Relaxed point defects in DyIn3O6 (Ia-3)

Each is one defect in a periodic cell, named by the atoms that it adds and removes. Nearby atoms may have rearranged, and its site needn't be the most stable one. Unless it was free, the lattice is the bulk crystal's, which may come from another functional.

One O vacancy (Dy8In24O47, charge +2), loosely relaxed in r2SCAN:
79
Lattice="0 0 -10.2839 0 10.2839 0 10.2839 0 0" pbc="T T T"
In 7.71 5.474 -10.275
In 2.563 9.947 -10.28
In 5.149 2.58 -9.948
In 10.275 7.711 -9.949
O 6.685 3.95 -9.165
O 1.572 6.346 -9.172
O 4.009 8.646 -9.169
O 8.713 9.071 -9.178
O 9.206 1.557 -9.073
O 1.053 3.603 -9.097
O 6.239 6.722 -9.08
O 3.625 1.156 -9.035
O 6.362 1.078 -8.742
O 3.915 4.035 -8.714
O 9.098 6.213 -8.728
O 1.192 9.218 -8.715
In 4.925 10.082 -7.922
Dy 2.43 2.625 -7.837
Dy 7.726 2.571 -7.718
In 0.32 5.169 -7.685
In 5.445 5.16 -7.728
Dy 2.537 7.734 -7.705
Dy 7.754 7.661 -7.693
In 9.946 10.279 -7.707
O 1.28 1.106 -6.676
O 9.072 4.051 -6.681
O 3.944 6.302 -6.7
O 6.371 9.16 -6.719
O 6.085 3.45 -6.37
O 1.095 6.7 -6.328
O 9.21 8.722 -6.329
O 3.64 9.292 -6.321
O 8.768 1.2 -6.234
O 1.589 3.925 -6.229
O 6.687 6.272 -6.238
In 5.159 7.722 -5.476
In 0.003 2.58 -5.439
In 2.422 0.236 -5.101
In 7.737 4.814 -5.124
In 2.581 5.489 -5.137
In 7.744 9.956 -5.14
In 10.258 7.676 -4.792
In 5.235 2.668 -4.661
O 6.728 1.214 -4.04
O 3.605 3.955 -4.044
O 8.721 6.339 -4.039
O 6.245 8.74 -3.969
O 1.529 9.017 -4.031
O 3.957 1.131 -3.872
O 1.061 1.517 -3.905
O 9.197 3.579 -3.925
O 4.051 6.725 -3.949
O 6.387 4.097 -3.551
O 1.203 6.207 -3.576
O 9.082 9.191 -3.571
In 5.472 0.003 -2.62
Dy 2.557 2.574 -2.579
In 9.952 5.144 -2.552
In 4.814 5.167 -2.557
Dy 7.714 7.714 -2.569
Dy 7.74 2.574 -2.53
Dy 2.558 7.689 -2.546
In 0.311 10.25 -2.526
O 1.208 4.029 -1.564
O 6.349 6.228 -1.557
O 3.921 9.256 -1.615
O 9.092 1.086 -1.537
O 6.199 1.557 -1.217
O 4.042 3.567 -1.201
O 9.19 6.704 -1.195
O 1.094 8.726 -1.178
O 1.595 1.214 -1.059
O 8.73 3.944 -1.068
O 3.595 6.34 -1.098
O 6.685 9.094 -1.108
In 5.167 7.695 -0.376
In 10.268 2.565 -0.343
In 7.727 0.308 -0.013
In 2.568 4.837 -0.021

One O vacancy (Dy8In24O47, charge +1, atomic moments summing to 0.6 μB), relaxed in r2SCAN:
79
Lattice="0 0 -10.2839 0 10.2839 0 10.2839 0 0" pbc="T T T"
In 2.571 9.948 -10.277
In 10.281 7.709 -9.951
In 5.154 2.579 -9.948
O 6.699 3.948 -9.185
O 1.572 6.342 -9.179
O 8.723 9.076 -9.187
O 3.607 1.178 -9.085
O 9.209 1.557 -9.081
O 1.087 3.58 -9.073
O 6.245 6.714 -9.087
O 4.042 8.689 -9.121
O 6.361 1.084 -8.741
O 3.932 4.047 -8.719
O 9.098 6.218 -8.729
O 1.198 9.207 -8.716
Dy 2.499 2.613 -7.771
In 4.879 10.185 -7.817
Dy 7.728 2.572 -7.723
In 0.327 5.161 -7.691
In 5.463 5.159 -7.724
Dy 2.555 7.727 -7.707
Dy 7.745 7.682 -7.701
In 9.953 10.283 -7.71
O 1.26 1.101 -6.684
O 9.078 4.055 -6.689
O 3.945 6.279 -6.702
O 6.366 9.168 -6.713
O 6.168 3.528 -6.381
O 1.096 6.704 -6.332
O 9.208 8.725 -6.334
O 3.621 9.218 -6.278
O 8.759 1.199 -6.237
O 1.57 3.938 -6.224
O 6.697 6.308 -6.236
In 10.282 2.58 -5.45
In 5.155 7.721 -5.475
In 2.475 0.279 -5.103
In 7.714 4.807 -5.134
In 2.579 5.483 -5.137
In 7.73 9.958 -5.141
In 5.15 2.595 -4.803
In 10.264 7.689 -4.798
O 6.709 1.202 -4.051
O 3.578 3.952 -4.039
O 8.718 6.334 -4.047
O 6.241 8.73 -3.957
O 1.538 9.043 -4.039
O 1.058 1.536 -3.911
O 9.187 3.581 -3.933
O 4.051 6.718 -3.948
O 3.94 1.094 -3.729
O 6.334 4.043 -3.601
O 1.198 6.219 -3.576
O 9.082 9.188 -3.574
Dy 2.563 2.571 -2.573
Dy 7.709 2.571 -2.559
In 4.811 5.143 -2.574
In 9.95 5.138 -2.563
Dy 2.566 7.698 -2.556
Dy 7.71 7.709 -2.574
In 5.471 10.282 -2.6
In 0.314 10.262 -2.538
O 1.203 4.037 -1.553
O 6.343 6.219 -1.566
O 3.931 9.225 -1.583
O 9.086 1.092 -1.55
O 6.21 1.552 -1.208
O 4.046 3.567 -1.196
O 9.193 6.702 -1.198
O 1.094 8.725 -1.185
O 1.583 1.204 -1.066
O 8.727 3.939 -1.084
O 3.594 6.338 -1.097
O 6.695 9.084 -1.101
In 5.158 7.701 -0.356
In 10.277 2.568 -0.338
In 7.725 0.316 -0.013
In 2.576 4.825 -0.013
In 7.715 5.472 -0.002

One Dy vacancy (Dy7In24O48, charge -3), loosely relaxed in r2SCAN:
79
Lattice="0 0 -10.2839 0 10.2839 0 10.2839 0 0" pbc="T T T"
In 7.702 0.344 -10.262
In 7.753 5.467 -10.268
In 2.579 9.972 -10.262
In 2.57 4.733 -10.21
In 5.071 2.575 -9.875
In 0.026 7.698 -9.939
O 3.696 1.103 -9.295
O 0.992 3.693 -9.18
O 6.771 3.933 -9.202
O 1.592 6.375 -9.205
O 8.731 9.081 -9.192
O 9.183 1.543 -9.092
O 6.274 6.698 -9.098
O 4.064 8.658 -9.076
O 4.042 4.153 -8.835
O 6.38 1.078 -8.696
O 9.12 6.244 -8.706
O 1.196 9.178 -8.74
In 9.976 0.021 -7.708
In 4.738 0.073 -7.719
Dy 7.716 2.57 -7.713
In 0.412 5.067 -7.708
In 5.456 5.119 -7.717
Dy 2.575 7.712 -7.713
Dy 7.716 7.712 -7.713
O 9.053 4.062 -6.73
O 3.954 6.246 -6.685
O 6.313 9.181 -6.72
O 1.108 0.987 -6.591
O 6.25 3.597 -6.333
O 1.085 6.766 -6.35
O 9.159 8.726 -6.328
O 8.661 1.206 -6.224
O 4.156 1.448 -6.247
O 6.702 6.343 -6.234
O 3.557 9.049 -6.222
O 1.452 4.036 -6.131
In 0.076 2.563 -5.55
In 5.123 7.727 -5.487
In 2.581 0.407 -5.216
In 7.731 4.796 -5.164
In 2.57 5.451 -5.164
In 7.678 9.957 -5.158
In 5.123 2.564 -4.831
In 0.02 7.749 -4.815
O 8.72 6.346 -4.058
O 6.703 1.185 -4.013
O 9.184 3.563 -3.975
O 3.601 3.948 -4.038
O 1.582 9.116 -4.039
O 1.082 1.587 -3.908
O 4.053 6.698 -3.941
O 6.229 8.717 -3.937
O 6.347 4.049 -3.586
O 1.19 6.269 -3.585
O 9.082 9.199 -3.576
O 3.937 1.08 -3.517
In 0.348 0.021 -2.585
Dy 2.575 2.57 -2.571
Dy 7.716 2.57 -2.571
In 4.799 5.119 -2.557
In 9.961 5.125 -2.609
Dy 2.574 7.712 -2.572
Dy 7.716 7.713 -2.571
In 5.471 0.015 -2.534
O 9.085 1.092 -1.556
O 1.211 4.06 -1.625
O 6.35 6.225 -1.567
O 3.959 9.154 -1.557
O 6.248 1.577 -1.167
O 4.067 3.552 -1.234
O 9.203 6.707 -1.205
O 1.096 8.726 -1.202
O 1.548 1.191 -1.105
O 8.73 3.955 -1.129
O 3.567 6.309 -1.103
O 6.711 9.078 -1.084
In 0.025 2.574 -0.311
In 5.129 7.674 -0.326

One Dy vacancy (Dy7In24O48, charge -2, atomic moments summing to 0.8 μB), loosely relaxed in r2SCAN:
79
Lattice="0 0 -10.2839 0 10.2839 0 10.2839 0 0" pbc="T T T"
In 7.705 0.341 -10.271
In 7.742 5.469 -10.272
In 2.568 9.966 -10.266
In 2.574 4.747 -10.227
In 5.088 2.57 -9.892
In 0.017 7.7 -9.944
O 3.685 1.114 -9.274
O 1.012 3.68 -9.17
O 6.749 3.935 -9.199
O 1.585 6.367 -9.205
O 8.728 9.082 -9.195
O 9.184 1.548 -9.092
O 6.26 6.696 -9.091
O 4.062 8.681 -9.077
O 4.031 4.132 -8.824
O 6.371 1.079 -8.703
O 9.112 6.238 -8.71
O 1.196 9.179 -8.735
In 9.97 0.017 -7.72
In 4.753 0.057 -7.711
Dy 7.716 2.57 -7.713
In 0.396 5.083 -7.717
In 5.463 5.123 -7.706
Dy 2.574 7.712 -7.713
Dy 7.716 7.712 -7.714
O 9.062 4.061 -6.722
O 3.953 6.245 -6.691
O 6.32 9.186 -6.716
O 1.117 1.008 -6.601
O 4.137 1.459 -6.256
O 6.25 3.592 -6.334
O 1.087 6.74 -6.349
O 9.173 8.727 -6.335
O 8.684 1.205 -6.226
O 1.464 4.024 -6.153
O 6.705 6.343 -6.232
O 3.563 9.056 -6.222
In 0.059 2.569 -5.534
In 5.131 7.724 -5.483
In 2.576 0.392 -5.198
In 7.728 4.801 -5.155
In 2.582 5.458 -5.16
In 7.69 9.955 -5.154
In 5.128 2.575 -4.824
In 0.017 7.738 -4.815
O 8.725 6.345 -4.056
O 6.702 1.191 -4.026
O 9.19 3.567 -3.968
O 3.595 3.948 -4.039
O 1.578 9.108 -4.045
O 1.083 1.58 -3.916
O 4.056 6.7 -3.941
O 6.232 8.721 -3.938
O 6.346 4.051 -3.583
O 1.196 6.255 -3.587
O 9.083 9.196 -3.58
O 3.939 1.083 -3.537
In 0.344 0.013 -2.583
Dy 2.575 2.57 -2.571
Dy 7.716 2.571 -2.57
In 4.804 5.127 -2.559
In 9.959 5.128 -2.598
Dy 2.574 7.712 -2.571
Dy 7.716 7.712 -2.571
In 5.472 0.012 -2.544
O 9.086 1.089 -1.559
O 1.21 4.057 -1.605
O 6.348 6.228 -1.562
O 3.953 9.167 -1.555
O 6.242 1.573 -1.174
O 4.066 3.56 -1.226
O 9.201 6.704 -1.204
O 1.093 8.724 -1.202
O 1.553 1.191 -1.103
O 8.731 3.949 -1.115
O 3.571 6.315 -1.097
O 6.708 9.079 -1.086
In 0.021 2.564 -0.317
In 5.132 7.686 -0.327

One In vacancy (Dy8In23O48, charge -3), loosely relaxed in r2SCAN:
79
Lattice="0 0 -10.2839 0 10.2839 0 10.2839 0 0" pbc="T T T"
In 7.689 0.35 -10.275
In 2.601 4.817 -10.243
In 7.738 5.476 -10.249
In 5.153 2.505 -9.935
In 0.042 7.703 -9.92
O 3.406 1.387 -9.495
O 3.88 8.548 -9.251
O 6.735 3.959 -9.169
O 1.579 6.339 -9.15
O 8.741 9.093 -9.222
O 9.235 1.575 -9.061
O 1.099 3.596 -9.089
O 6.242 6.698 -9.106
O 6.406 1.152 -8.841
O 3.972 4.05 -8.706
O 9.092 6.259 -8.705
O 1.183 9.208 -8.721
Dy 2.646 2.454 -7.761
In 9.954 0 -7.715
Dy 7.635 2.476 -7.691
In 0.352 5.141 -7.714
In 5.495 5.141 -7.714
Dy 2.647 7.829 -7.667
Dy 7.634 7.807 -7.737
O 1.184 1.075 -6.707
O 9.092 4.025 -6.723
O 3.972 6.233 -6.721
O 6.406 9.131 -6.586
O 9.235 8.708 -6.368
O 6.242 3.585 -6.321
O 1.579 3.944 -6.276
O 6.735 6.323 -6.258
O 1.099 6.686 -6.34
O 8.741 1.19 -6.206
O 3.879 1.736 -6.176
O 3.406 8.896 -5.933
In 0.042 2.58 -5.507
In 5.153 7.777 -5.493
In 7.738 4.806 -5.178
In 2.602 5.466 -5.184
In 7.689 9.934 -5.153
In 2.611 0.354 -5.141
In 5.115 2.587 -4.794
In 0.017 7.72 -4.829
O 6.712 1.21 -4.062
O 9.216 3.594 -3.957
O 3.546 3.958 -3.993
O 8.735 6.339 -4.047
O 4.091 6.671 -3.961
O 1.478 9.136 -4.004
O 1.106 1.603 -3.936
O 6.231 8.696 -3.868
O 6.349 4.064 -3.592
O 1.211 6.232 -3.598
O 9.052 9.191 -3.583
O 3.956 1.102 -3.504
In 0.309 0 -2.572
In 5.498 -0.001 -2.572
Dy 7.72 2.58 -2.593
In 4.802 5.141 -2.572
In 9.979 5.142 -2.572
Dy 2.598 7.74 -2.64
Dy 7.72 7.703 -2.551
Dy 2.598 2.543 -2.503
O 9.052 1.093 -1.56
O 6.349 6.219 -1.553
O 3.957 9.182 -1.64
O 1.211 4.051 -1.546
O 6.231 1.587 -1.276
O 4.091 3.612 -1.183
O 3.547 6.325 -1.151
O 9.215 6.69 -1.186
O 1.107 8.681 -1.207
O 1.479 1.146 -1.139
O 8.735 3.944 -1.098
O 6.713 9.073 -1.082
In 0.017 2.563 -0.315
In 5.115 7.697 -0.349
In 2.612 9.929 -0.002

One In vacancy (Dy8In23O48, charge -2, atomic moments summing to 0.8 μB), loosely relaxed in r2SCAN:
79
Lattice="0 0 -10.2839 0 10.2839 0 10.2839 0 0" pbc="T T T"
In 7.735 5.467 -10.258
In 2.593 4.817 -10.246
In 5.152 2.53 -9.95
In 0.04 7.7 -9.926
O 3.436 1.356 -9.482
O 6.73 3.942 -9.172
O 3.885 8.549 -9.245
O 8.741 9.091 -9.222
O 9.21 1.576 -9.064
O 1.097 3.59 -9.084
O 1.58 6.341 -9.149
O 6.236 6.684 -9.108
O 6.4 1.146 -8.837
O 3.968 4.042 -8.708
O 9.088 6.253 -8.708
O 1.181 9.207 -8.726
Dy 2.636 2.459 -7.755
Dy 7.649 7.782 -7.759
In 9.95 0 -7.715
Dy 7.652 2.499 -7.673
In 0.352 5.141 -7.713
In 5.484 5.14 -7.712
Dy 2.635 7.821 -7.672
O 1.181 1.073 -6.7
O 9.089 4.031 -6.718
O 3.968 6.241 -6.717
O 6.386 9.152 -6.605
O 9.203 8.708 -6.364
O 6.24 3.594 -6.32
O 1.579 3.942 -6.277
O 6.731 6.34 -6.257
O 1.097 6.694 -6.342
O 8.74 1.191 -6.207
O 3.887 1.733 -6.182
O 3.441 8.93 -5.945
In 0.04 2.582 -5.5
In 5.156 7.749 -5.478
In 7.735 4.815 -5.169
In 2.593 5.464 -5.18
In 2.606 0.377 -5.128
In 7.699 9.947 -5.139
In 5.117 2.592 -4.788
In 0.007 7.714 -4.83
O 6.708 1.21 -4.055
O 9.214 3.595 -3.958
O 3.549 3.96 -3.997
O 8.731 6.342 -4.045
O 4.083 6.673 -3.959
O 1.499 9.125 -4.03
O 1.102 1.596 -3.929
O 6.245 8.702 -3.89
O 6.35 4.063 -3.588
O 1.206 6.231 -3.601
O 9.069 9.192 -3.582
O 3.957 1.108 -3.503
In 0.321 0 -2.572
In 5.493 -0.001 -2.571
Dy 7.727 2.581 -2.594
In 4.805 5.142 -2.572
In 9.976 5.141 -2.571
Dy 2.593 7.727 -2.633
Dy 2.593 2.555 -2.508
Dy 7.728 7.704 -2.548
O 9.069 1.093 -1.564
O 6.351 6.22 -1.557
O 3.956 9.175 -1.638
O 1.206 4.053 -1.542
O 6.245 1.58 -1.255
O 4.084 3.612 -1.185
O 9.214 6.688 -1.184
O 1.102 8.686 -1.213
O 1.497 1.155 -1.117
O 8.731 3.941 -1.097
O 3.55 6.323 -1.145
O 6.709 9.074 -1.086
In 5.118 7.692 -0.356
In 0.011 2.568 -0.313
In 7.706 0.338 -0.007
In 2.604 9.911 -0.015

One interstitial O atom (Dy8In24O49, charge -2), loosely relaxed in r2SCAN:
81
Lattice="0 0 -10.2839 0 10.2839 0 10.2839 0 0" pbc="T T T"
In 2.574 4.804 -10.273
In 7.721 5.461 -10.283
In 2.429 10.035 -10.175
In 5.16 2.586 -9.952
In 0.003 7.68 -9.918
O 3.752 1.186 -9.25
O 1.133 1.131 -9.155
O 8.914 1.712 -9.174
O 6.671 3.979 -9.182
O 1.608 6.347 -9.205
O 8.716 9.127 -9.214
O 1.037 3.75 -9.098
O 6.217 6.727 -9.089
O 4.012 8.732 -9.075
O 6.349 1.08 -8.68
O 3.913 4.019 -8.723
O 9.067 6.239 -8.709
O 1.112 8.912 -8.572
In 10.039 0.109 -7.857
Dy 2.408 2.405 -7.88
In 4.806 0.012 -7.714
Dy 7.67 2.586 -7.68
In 5.444 5.137 -7.726
In 0.335 5.157 -7.698
Dy 2.606 7.668 -7.698
Dy 7.727 7.76 -7.725
O 9.069 4.074 -6.683
O 3.968 6.199 -6.655
O 6.335 9.194 -6.691
O 1.189 1.035 -6.535
O 4.022 1.561 -6.375
O 8.734 1.209 -6.274
O 6.201 3.63 -6.319
O 1.563 3.91 -6.265
O 1.104 6.668 -6.306
O 9.188 8.727 -6.344
O 6.719 6.36 -6.242
O 3.604 9.067 -6.211
In 0.015 2.571 -5.48
In 5.155 7.708 -5.459
In 7.749 9.956 -5.171
In 2.589 0.333 -5.128
In 7.712 4.827 -5.132
In 2.561 5.442 -5.148
In 5.139 2.559 -4.843
In 0.005 7.718 -4.824
O 6.73 1.196 -4.07
O 3.633 3.966 -4.088
O 9.197 3.594 -3.953
O 8.726 6.349 -4.031
O 1.579 9.064 -4.045
O 1.083 1.605 -3.938
O 4.045 6.716 -3.924
O 6.255 8.723 -3.936
O 3.982 1.101 -3.617
O 6.363 4.042 -3.569
O 1.199 6.215 -3.558
O 9.102 9.193 -3.587
In 0.369 0 -2.605
In 5.464 0.002 -2.566
Dy 2.589 2.605 -2.618
Dy 7.763 2.559 -2.561
In 4.828 5.152 -2.577
Dy 7.735 7.733 -2.552
In 9.959 5.113 -2.538
Dy 2.563 7.724 -2.525
O 9.13 1.07 -1.571
O 1.212 4.01 -1.554
O 6.351 6.253 -1.561
O 3.943 9.186 -1.557
O 1.717 1.11 -1.374
O 6.241 1.575 -1.221
O 4.077 3.601 -1.218
O 9.196 6.697 -1.185
O 1.072 8.713 -1.158
O 8.73 3.941 -1.099
O 3.596 6.332 -1.091
O 6.7 9.099 -1.091
In 5.115 7.747 -0.328
In 0.111 2.428 -0.248
In 7.683 0.366 -0.001

One interstitial O atom (Dy8In24O49, charge -1, atomic moments summing to 0.9 μB), loosely relaxed in r2SCAN:
81
Lattice="0 0 -10.2839 0 10.2839 0 10.2839 0 0" pbc="T T T"
In 7.718 5.469 -10.283
In 2.517 9.986 -10.217
In 5.173 2.592 -9.96
In 0.001 7.688 -9.932
O 3.759 1.188 -9.256
O 6.686 3.971 -9.181
O 1.585 6.342 -9.198
O 8.716 9.108 -9.215
O 1.208 1.087 -9.126
O 8.979 1.659 -9.137
O 1.06 3.696 -9.113
O 6.221 6.719 -9.087
O 4.027 8.72 -9.072
O 6.365 1.078 -8.685
O 3.923 4.036 -8.733
O 9.075 6.235 -8.715
O 1.134 8.978 -8.604
In 9.963 0.056 -7.805
Dy 2.486 2.454 -7.844
In 4.822 0.005 -7.716
Dy 7.67 2.583 -7.676
In 0.334 5.147 -7.707
In 5.453 5.139 -7.722
Dy 2.604 7.667 -7.696
Dy 7.719 7.736 -7.721
O 9.075 4.067 -6.688
O 3.962 6.204 -6.664
O 6.34 9.189 -6.691
O 1.182 1.043 -6.606
O 4.026 1.554 -6.364
O 8.733 1.209 -6.253
O 6.201 3.62 -6.321
O 1.567 3.909 -6.268
O 1.096 6.672 -6.317
O 9.187 8.73 -6.346
O 6.714 6.354 -6.239
O 3.599 9.07 -6.22
In 0.011 2.576 -5.481
In 5.153 7.708 -5.46
In 7.735 9.955 -5.16
In 2.589 0.326 -5.136
In 7.71 4.824 -5.135
In 2.56 5.45 -5.149
In 5.134 2.563 -4.832
In 0.003 7.719 -4.822
O 6.714 1.199 -4.069
O 3.612 3.962 -4.077
O 8.725 6.348 -4.039
O 1.571 9.075 -4.043
O 1.098 1.574 -3.949
O 9.204 3.59 -3.95
O 4.044 6.714 -3.929
O 6.246 8.726 -3.936
O 3.96 1.101 -3.598
O 6.356 4.045 -3.574
O 1.199 6.223 -3.567
O 9.097 9.194 -3.587
In 0.351 0.001 -2.591
In 5.466 0.006 -2.568
Dy 2.585 2.613 -2.606
Dy 7.746 2.562 -2.574
In 9.955 5.127 -2.551
In 4.827 5.156 -2.58
Dy 7.726 7.728 -2.559
Dy 2.563 7.719 -2.543
O 9.114 1.077 -1.564
O 1.205 4.031 -1.56
O 6.349 6.248 -1.56
O 3.937 9.195 -1.558
O 1.632 1.185 -1.249
O 6.247 1.573 -1.218
O 4.073 3.6 -1.221
O 9.197 6.701 -1.192
O 1.085 8.738 -1.162
O 8.723 3.941 -1.098
O 3.592 6.341 -1.091
O 6.694 9.095 -1.094
In 0.032 2.499 -0.275
In 5.126 7.736 -0.33
In 7.681 0.353 -0.002
In 2.577 4.811 -0.002

One interstitial Dy atom (Dy9In24O48, charge +3), loosely relaxed in r2SCAN:
81
Lattice="0 0 -10.2839 0 10.2839 0 10.2839 0 0" pbc="T T T"
In 7.333 0.205 -10.251
Dy 0.001 10.281 -10.283
In 2.663 4.845 -10.243
In 0.033 7.323 -10.083
In 5.187 2.662 -9.926
O 8.693 9.063 -9.363
O 6.754 3.912 -9.157
O 1.641 6.381 -9.176
O 3.703 1.293 -9.113
O 9.358 1.589 -9.068
O 6.228 6.67 -9.117
O 4.127 8.772 -9.102
O 1.171 3.696 -8.994
O 9.099 6.155 -8.773
O 3.992 4.096 -8.7
O 1.22 9.363 -8.69
O 6.385 1.106 -8.643
Dy 7.721 7.685 -7.783
Dy 7.783 2.565 -7.686
In 5.504 5.149 -7.678
Dy 2.599 7.782 -7.72
In 4.847 0.043 -7.621
Dy 2.641 2.64 -7.646
In 0.361 5.184 -7.626
In 10.083 10.253 -7.328
O 6.374 9.157 -6.756
O 9.117 4.056 -6.67
O 3.943 6.266 -6.721
O 1.294 1.175 -6.584
O 1.126 6.755 -6.374
O 9.178 8.644 -6.384
O 4.095 1.586 -6.293
O 6.265 3.563 -6.343
O 6.722 6.342 -6.267
O 8.773 1.184 -6.157
O 1.587 3.994 -6.193
O 3.615 9.116 -6.23
In 5.137 7.678 -5.505
In 0.044 2.665 -5.439
In 7.625 9.925 -5.186
In 2.662 0.36 -5.1
In 7.678 4.781 -5.15
In 2.607 5.505 -5.138
In 5.149 2.607 -4.782
In 10.242 7.621 -4.847
O 6.671 1.168 -4.056
O 8.698 6.293 -4.096
O 1.513 9.101 -4.127
O 3.563 3.943 -4.02
O 6.191 8.699 -3.994
O 1.107 1.644 -3.902
O 9.158 3.531 -3.912
O 4.02 6.721 -3.943
O 8.993 9.114 -3.698
O 6.343 4.019 -3.564
O 1.169 6.229 -3.616
O 3.913 1.127 -3.53
In 0.206 0.036 -2.956
In 9.925 5.099 -2.662
In 5.439 10.242 -2.665
Dy 7.686 2.503 -2.566
In 4.781 5.137 -2.608
Dy 7.645 7.645 -2.641
Dy 2.503 7.72 -2.6
Dy 2.565 2.599 -2.505
O 9.072 0.93 -1.591
O 6.292 6.191 -1.587
O 3.902 9.177 -1.643
O 1.183 4.125 -1.513
O 9.111 6.583 -1.295
O 6.159 1.513 -1.184
O 4.056 3.614 -1.17
O 0.924 8.689 -1.216
O 6.585 8.994 -1.173
O 8.642 3.901 -1.108
O 3.529 6.372 -1.128
O 1.594 1.211 -0.929
In 5.1 7.624 -0.361
In 10.248 2.952 -0.205
In 7.62 5.437 -0.044
In 2.958 10.082 -0.035

One interstitial Dy atom (Dy9In24O48, charge +2, atomic moments summing to 0.7 μB), relaxed in r2SCAN:
81
Lattice="0 0 -10.2839 0 10.2839 0 10.2839 0 0" pbc="T T T"
In 2.651 4.837 -10.255
In 7.361 0.254 -10.243
In 0.041 7.356 -10.033
In 5.165 2.652 -9.93
O 8.722 9.062 -9.322
O 6.741 3.914 -9.165
O 1.637 6.351 -9.159
O 3.672 1.268 -9.142
O 9.315 1.56 -9.066
O 6.227 6.667 -9.105
O 4.13 8.753 -9.092
O 1.143 3.668 -9.019
O 9.091 6.153 -8.755
O 3.973 4.078 -8.699
O 1.221 9.321 -8.72
O 6.353 1.124 -8.648
Dy 7.712 7.686 -7.77
Dy 2.611 2.61 -7.676
Dy 7.769 2.574 -7.686
In 5.493 5.139 -7.681
Dy 2.598 7.769 -7.711
In 4.838 0.03 -7.634
In 0.356 5.163 -7.634
In 10.033 10.244 -7.359
O 9.104 4.057 -6.667
O 3.944 6.26 -6.721
O 6.371 9.165 -6.743
O 1.268 1.145 -6.613
O 1.118 6.741 -6.371
O 9.16 8.648 -6.353
O 4.078 1.586 -6.312
O 6.26 3.564 -6.342
O 6.721 6.341 -6.261
O 8.754 1.193 -6.155
O 1.587 3.974 -6.209
O 3.618 9.104 -6.228
In 5.147 7.68 -5.494
In 0.032 2.652 -5.448
In 7.634 9.929 -5.164
In 2.652 0.355 -5.121
In 7.681 4.792 -5.14
In 2.605 5.493 -5.147
In 5.139 2.604 -4.792
In 10.255 7.634 -4.838
O 6.667 1.181 -4.058
O 8.699 6.312 -4.078
O 1.531 9.092 -4.13
O 3.564 3.943 -4.026
O 6.208 8.699 -3.974
O 1.126 1.638 -3.933
O 9.167 3.544 -3.915
O 4.026 6.72 -3.944
O 9.018 9.142 -3.67
O 6.342 4.025 -3.565
O 1.181 6.227 -3.619
O 3.915 1.119 -3.544
In 0.255 0.043 -2.925
In 9.93 5.121 -2.653
In 5.448 10.254 -2.651
Dy 7.687 2.516 -2.576
In 4.792 5.146 -2.605
Dy 2.516 7.711 -2.599
Dy 7.675 7.675 -2.611
Dy 2.575 2.598 -2.516
O 9.07 0.971 -1.562
O 6.312 6.208 -1.587
O 3.933 9.159 -1.639
O 1.193 4.128 -1.531
O 9.14 6.613 -1.269
O 6.157 1.531 -1.193
O 4.058 3.618 -1.182
O 0.968 8.718 -1.217
O 8.646 3.932 -1.127
O 3.543 6.37 -1.12
O 6.614 9.018 -1.145
O 1.566 1.213 -0.971
In 5.121 7.633 -0.356
In 10.241 2.923 -0.255
In 7.633 5.447 -0.032
In 2.928 10.031 -0.043
Dy 0.002 10.282 0

One interstitial In atom (Dy8In25O48, charge +3), loosely relaxed in r2SCAN:
81
Lattice="0 0 -10.2839 0 10.2839 0 10.2839 0 0" pbc="T T T"
In 7.382 0.215 -10.282
In 2.652 4.853 -10.243
In 0.003 7.379 -10.069
In 5.186 2.653 -9.931
O 8.759 9.054 -9.392
O 6.752 3.909 -9.163
O 1.62 6.404 -9.193
O 3.702 1.289 -9.12
O 9.393 1.526 -9.056
O 6.235 6.672 -9.119
O 4.123 8.765 -9.092
O 1.166 3.699 -8.995
O 9.091 6.161 -8.766
O 1.23 9.392 -8.757
O 6.406 1.091 -8.665
O 3.988 4.098 -8.7
Dy 7.719 7.691 -7.782
Dy 7.782 2.566 -7.692
In 5.502 5.152 -7.685
Dy 2.594 7.781 -7.719
In 4.854 0.042 -7.634
Dy 2.639 2.638 -7.648
In 0.355 5.184 -7.633
In 10.068 10.281 -7.38
O 6.377 9.162 -6.752
O 9.12 4.049 -6.673
O 3.939 6.274 -6.724
O 1.291 1.166 -6.585
O 1.122 6.752 -6.376
O 9.193 8.663 -6.404
O 4.099 1.585 -6.298
O 6.275 3.561 -6.347
O 6.724 6.345 -6.275
O 8.765 1.194 -6.162
O 1.587 3.988 -6.188
O 3.612 9.119 -6.236
In 5.133 7.684 -5.504
In 0.043 2.652 -5.433
In 7.685 4.782 -5.154
In 7.633 9.931 -5.185
In 2.653 0.354 -5.101
In 2.601 5.502 -5.133
In 10.242 7.633 -4.853
In 5.154 2.6 -4.784
O 8.699 6.297 -4.099
O 1.52 9.092 -4.123
O 6.673 1.166 -4.05
O 3.561 3.939 -4.011
O 6.187 8.698 -3.989
O 1.091 1.621 -3.881
O 9.164 3.534 -3.91
O 4.011 6.724 -3.939
O 8.995 9.118 -3.701
O 6.346 4.01 -3.562
O 1.166 6.235 -3.613
O 3.91 1.122 -3.533
In 0.216 0.004 -2.907
In 9.931 5.101 -2.653
In 5.434 10.241 -2.653
Dy 7.692 2.503 -2.567
In 4.782 5.132 -2.601
Dy 7.648 7.647 -2.638
Dy 2.503 7.718 -2.594
Dy 2.566 2.595 -2.506
O 6.297 6.186 -1.587
O 3.881 9.193 -1.623
O 9.056 0.893 -1.526
O 1.194 4.123 -1.52
O 9.119 6.584 -1.292
O 6.164 1.519 -1.194
O 4.049 3.611 -1.166
O 0.893 8.757 -1.229
O 6.584 8.994 -1.167
O 8.663 3.881 -1.093
O 3.534 6.376 -1.123
O 1.527 1.229 -0.894
In 5.101 7.631 -0.355
In 10.28 2.906 -0.218
In 0.001 -0.001 -0.001
In 7.633 5.433 -0.043
In 2.907 10.067 -0.005
